Relaxed structures: R-3m LaSb5O12(10-14) on Fd-3m Gd2Ti2O7(110)

1 cell of LaSb5O12(10-14) on 1 of Gd2Ti2O7(110), with [1-210] along [1-10]; the film is strained by +1.0% and −1.7% in the plane and +0.3% along its normal. The learned potential PET-MAD placed the film on the substrate, for up to three pairs of terminations. DFT then relaxed up to 6 Å on each side of the interface, with the rest of the substrate held and the rest of the film rigid, and the same atoms of each slab alone.

The interface (24 Gd, 6 La, 156 O, 30 Sb and 24 Ti atoms), relaxed in r2SCAN+rVV10:
240
Lattice="7.1646 0 0 0 10.1322 0 0 0 57.6" pbc="T T F"
O 2.019 7.668 6.744
O 5.14 7.67 6.743
Ti 3.579 8.652 7.094
Gd 7.162 9.117 7.069
O 2.165 0.037 7.276
O 5.001 0.038 7.276
O 0.003 0.844 8.408
O -0.001 4.925 8.621
O 3.583 1.971 8.683
O 3.581 5.237 8.69
Gd 1.806 6.44 8.717
Gd 5.359 6.439 8.717
Ti 1.88 1.105 8.774
Ti 5.284 1.106 8.773
O 7.163 7.857 8.751
O 3.582 8.11 8.807
O 1.452 2.629 9.998
O 5.713 2.629 9.995
Gd 3.585 3.728 10.192
Ti 0 3.934 10.174
O 2.018 10.125 10.207
O 5.145 10.126 10.206
Gd 0.002 8.747 10.696
Ti 3.584 8.808 10.664
O 1.447 5.11 10.811
O 5.716 5.109 10.808
O 2.129 7.631 10.852
O 5.037 7.632 10.854
O 3.581 2.607 12.195
O 7.163 0.065 12.315
Gd 1.729 1.419 12.267
Gd 5.431 1.415 12.271
O 7.163 3.006 12.257
O 3.585 5.589 12.32
Ti 1.809 6.254 12.283
Ti 5.376 6.258 12.284
O 0 7.163 12.297
O 3.583 9.737 12.258
O 1.461 5.066 13.716
O 5.704 5.066 13.716
O 2.122 7.599 13.716
O 5.043 7.599 13.716
Ti 0 3.8 14.047
Gd 3.582 3.8 14.047
Gd 0 8.866 14.047
Ti 3.582 8.866 14.047
O 2.122 0 14.378
O 5.043 0 14.378
O 1.461 2.533 14.378
O 5.704 2.533 14.378
O 0 0.468 15.838
Ti 1.791 1.266 15.838
Ti 5.373 1.266 15.838
O 3.582 2.066 15.838
O 0 4.598 15.838
O 3.582 5.066 15.838
Gd 1.791 6.333 15.838
Gd 5.373 6.333 15.838
O 0 7.599 15.838
O 3.582 8.067 15.838
O 2.122 0 17.299
O 5.043 0 17.299
O 1.461 2.533 17.299
O 5.704 2.533 17.299
Ti 0 3.8 17.629
Gd 3.582 3.8 17.629
Gd 0 8.866 17.629
Ti 3.582 8.866 17.629
O 1.461 5.066 17.96
O 5.704 5.066 17.96
O 2.122 7.599 17.96
O 5.043 7.599 17.96
O 0 0 19.421
Gd 1.791 1.266 19.421
Gd 5.373 1.266 19.421
O 3.582 2.533 19.421
O 0 3.001 19.421
O 3.582 5.534 19.421
Ti 1.791 6.333 19.421
Ti 5.373 6.333 19.421
O 0 7.132 19.421
O 3.582 9.665 19.421
O 1.461 5.066 20.881
O 5.704 5.066 20.881
O 2.122 7.599 20.881
O 5.043 7.599 20.881
Ti 0 3.8 21.212
Gd 3.582 3.8 21.212
Gd 0 8.866 21.212
Ti 3.582 8.866 21.212
O 2.122 0 21.542
O 5.043 0 21.542
O 1.461 2.533 21.542
O 5.704 2.533 21.542
Ti 1.773 1.21 22.95
O 0.001 0.518 22.96
Ti 5.378 1.192 22.985
O 3.579 2.06 22.979
O 7.127 4.598 23.04
O 3.598 5.105 22.975
Gd 5.361 6.42 22.959
Gd 1.869 6.48 23.032
O 3.6 8.092 22.99
O 0.008 7.668 23.063
O 2.108 0.029 24.44
O 5.03 0.019 24.42
O 1.438 2.54 24.429
O 5.703 2.533 24.476
Gd 3.584 3.647 24.612
Ti 7.154 3.706 24.741
O 1.601 5.06 25.037
Gd 0.007 8.844 25.022
Ti 3.564 9.007 25.023
O 5.578 5.061 25.125
O 2.133 7.672 25.18
O 5.079 7.688 25.211
Ti 5.469 6.294 26.438
Gd 1.771 1.353 26.467
Ti 1.733 6.165 26.475
O 3.548 2.854 26.64
O 0.001 3.075 26.565
O 0.043 7.062 26.6
O 3.574 9.956 26.588
O 7.135 0.136 26.655
Gd 5.367 1.411 26.678
O 3.614 6.154 26.963
O 1.474 4.913 27.788
O 5.798 5.204 28.021
Gd 3.706 4.29 28.313
Ti 6.997 3.792 28.418
O 1.456 2.147 28.6
O 5.545 2.682 28.605
O 3.714 0.553 29.611
Sb 1.752 8.138 29.964
O 2.116 6.237 30.105
Sb 2.36 1.738 30.205
O 0.229 4.073 30.256
O 2.964 3.624 30.421
O 0.234 8.322 31.206
O 0.798 1.142 31.259
Sb 1.609 4.811 31.352
O 3.093 8.512 31.367
La 5.114 10.07 31.405
O 3.235 1.482 32.014
O 5.243 7.431 32.261
O 0.306 5.712 32.535
O 3.002 5.618 32.593
O 1.461 3.445 32.831
Sb 7.044 7.553 33.009
Sb 1.571 1.476 33.115
Sb 3.477 7.508 33.053
O 5.516 1.508 33.409
Sb 5.29 3.499 33.398
O 3.948 9.392 33.631
O 6.655 9.388 33.588
O 1.683 7.722 33.782
O 3.853 3.564 34.738
Sb 5.309 0.075 34.791
O 6.648 3.672 34.82
La 1.663 5.178 34.773
O 3.859 6.692 34.818
O 6.68 6.713 34.787
O 1.711 2.622 35.742
O 3.932 0.906 35.964
O 6.652 0.905 35.964
Sb 5.291 6.819 36.179
O 5.293 8.804 36.164
Sb 3.503 2.763 36.513
Sb 7.083 2.759 36.511
Sb 1.711 8.835 36.844
O 1.708 6.85 36.859
O 0.347 4.617 37.059
O 3.075 4.621 37.06
O 5.294 2.901 37.286
La 5.292 0.366 38.236
O 0.299 1.883 38.249
O 3.119 1.883 38.248
Sb 1.709 5.431 38.235
O 0.3 8.982 38.224
O 3.124 8.978 38.221
O 5.294 7.964 39.192
O 0.35 6.249 39.414
O 3.07 6.247 39.414
Sb 1.709 2.029 39.628
O 1.711 4.014 39.614
Sb 3.501 8.102 39.961
Sb 7.085 8.105 39.963
O 5.291 2.06 40.308
Sb 5.293 4.045 40.294
O 3.929 9.959 40.508
O 6.657 9.963 40.51
O 1.711 8.243 40.736
Sb 5.291 0.641 41.685
O 3.882 4.191 41.674
O 6.706 4.188 41.671
La 1.71 5.709 41.686
O 3.881 7.225 41.699
O 6.701 7.225 41.698
O 1.711 3.174 42.642
O 3.932 1.458 42.864
O 6.652 1.457 42.863
Sb 5.291 7.371 43.078
O 5.293 9.356 43.063
Sb 3.503 3.315 43.413
Sb 7.083 3.312 43.411
Sb 1.711 9.387 43.744
O 1.708 7.403 43.758
O 0.347 5.169 43.958
O 3.075 5.173 43.96
O 5.294 3.453 44.185
O 0.311 2.393 45.133
Sb 1.705 5.981 45.111
O 0.271 9.463 45.102
La 5.299 0.938 45.182
O 3.134 2.442 45.16
O 3.098 9.557 45.166
O 5.257 8.474 46.133
O 0.347 6.758 46.306
O 3.045 6.8 46.316
Sb 1.706 2.529 46.512
O 1.65 4.53 46.492
Sb 7.076 8.604 46.861
Sb 3.473 8.68 46.907
O 5.335 2.597 47.299
O 6.641 0.322 47.358
O 3.94 0.381 47.508
Sb 5.232 4.591 47.508
O 1.684 8.734 47.663
La 1.82 6.063 48.395
O 3.667 4.821 48.627
O 3.805 7.74 48.647
O 6.711 7.658 48.59
Sb 5.397 1.133 48.676
O 6.686 4.705 49.011
O 7.003 1.899 49.523
O 4.176 2.264 49.805
Sb 5.296 7.875 49.921
O 5.357 9.8 49.971
Sb 6.733 3.474 50.59
O 4.816 2.998 50.874

The strained slab of R-3m LaSb5O12(10-14) alone (6 La, 72 O and 30 Sb atoms), relaxed in r2SCAN+rVV10:
108
Lattice="7.1646 0 0 0 10.1322 0 0 0 34.56" pbc="T T F"
O 3.589 0.908 6.649
O 0.997 3.486 7.118
O 1.836 6.293 7.07
Sb 1.662 8.227 7.052
Sb 2.437 2.146 7.476
O 3.416 3.813 7.796
O 0.928 1.079 8.303
O 0.135 8.388 8.264
Sb 1.796 4.844 8.356
O 3.04 8.53 8.438
La 4.991 10.105 8.507
O 3.265 1.546 9.229
O 5.178 7.443 9.318
O 0.309 5.684 9.423
O 3.005 5.695 9.691
O 1.471 3.455 9.889
Sb 6.997 7.504 10.016
Sb 1.51 1.465 10.199
Sb 3.438 7.555 10.162
O 5.559 1.495 10.475
Sb 5.282 3.49 10.455
O 6.596 9.339 10.639
O 3.897 9.427 10.715
O 1.617 7.716 10.832
O 3.862 3.567 11.808
La 1.643 5.147 11.811
O 6.625 6.623 11.776
Sb 5.316 0.065 11.859
O 6.655 3.644 11.882
O 3.814 6.746 11.929
O 1.718 2.606 12.805
O 3.939 0.891 13.027
O 6.658 0.889 13.027
Sb 5.297 6.803 13.242
O 5.3 8.789 13.227
Sb 3.509 2.747 13.576
Sb 7.09 2.744 13.574
O 1.715 6.835 13.921
Sb 1.717 8.819 13.907
O 0.353 4.601 14.121
O 3.082 4.605 14.123
O 5.3 2.885 14.349
La 5.299 0.351 15.3
O 0.306 1.867 15.312
O 3.125 1.867 15.312
Sb 1.715 5.415 15.298
O 0.306 8.966 15.287
O 3.131 8.963 15.284
O 5.3 7.948 16.255
O 0.356 6.233 16.477
O 3.076 6.232 16.477
Sb 1.715 2.013 16.691
O 1.718 3.999 16.677
Sb 3.507 8.086 17.024
Sb 7.091 8.09 17.026
O 5.297 2.045 17.371
Sb 5.299 4.029 17.357
O 3.936 9.943 17.571
O 6.664 9.947 17.573
O 1.718 8.227 17.799
Sb 5.298 0.625 18.748
O 3.889 4.176 18.737
O 6.713 4.173 18.734
La 1.717 5.693 18.749
O 3.888 7.21 18.762
O 6.707 7.209 18.761
O 1.718 3.158 19.705
O 3.939 1.443 19.927
O 6.658 1.442 19.926
Sb 5.297 7.356 20.141
O 5.3 9.341 20.126
Sb 3.509 3.3 20.476
Sb 7.09 3.296 20.474
O 1.715 7.387 20.821
Sb 1.717 9.371 20.807
O 0.353 5.153 21.021
O 3.082 5.157 21.022
O 5.3 3.437 21.248
La 5.306 0.922 22.245
O 0.317 2.378 22.196
O 3.14 2.426 22.222
Sb 1.712 5.966 22.174
O 0.277 9.448 22.164
O 3.105 9.541 22.229
O 5.263 8.458 23.196
O 0.353 6.742 23.369
O 3.052 6.784 23.379
Sb 1.713 2.514 23.575
O 1.657 4.514 23.555
Sb 7.083 8.589 23.924
Sb 3.479 8.664 23.97
O 6.647 0.307 24.421
O 5.341 2.581 24.362
O 3.946 0.365 24.57
Sb 5.239 4.575 24.571
O 1.691 8.718 24.726
La 1.826 6.048 25.458
Sb 5.403 1.118 25.739
O 3.673 4.806 25.689
O 6.718 7.642 25.653
O 3.812 7.724 25.71
O 6.692 4.69 26.074
O 7.01 1.883 26.586
O 4.183 2.248 26.868
Sb 5.302 7.86 26.984
O 5.363 9.784 27.034
Sb 6.739 3.458 27.653
O 4.822 2.983 27.937
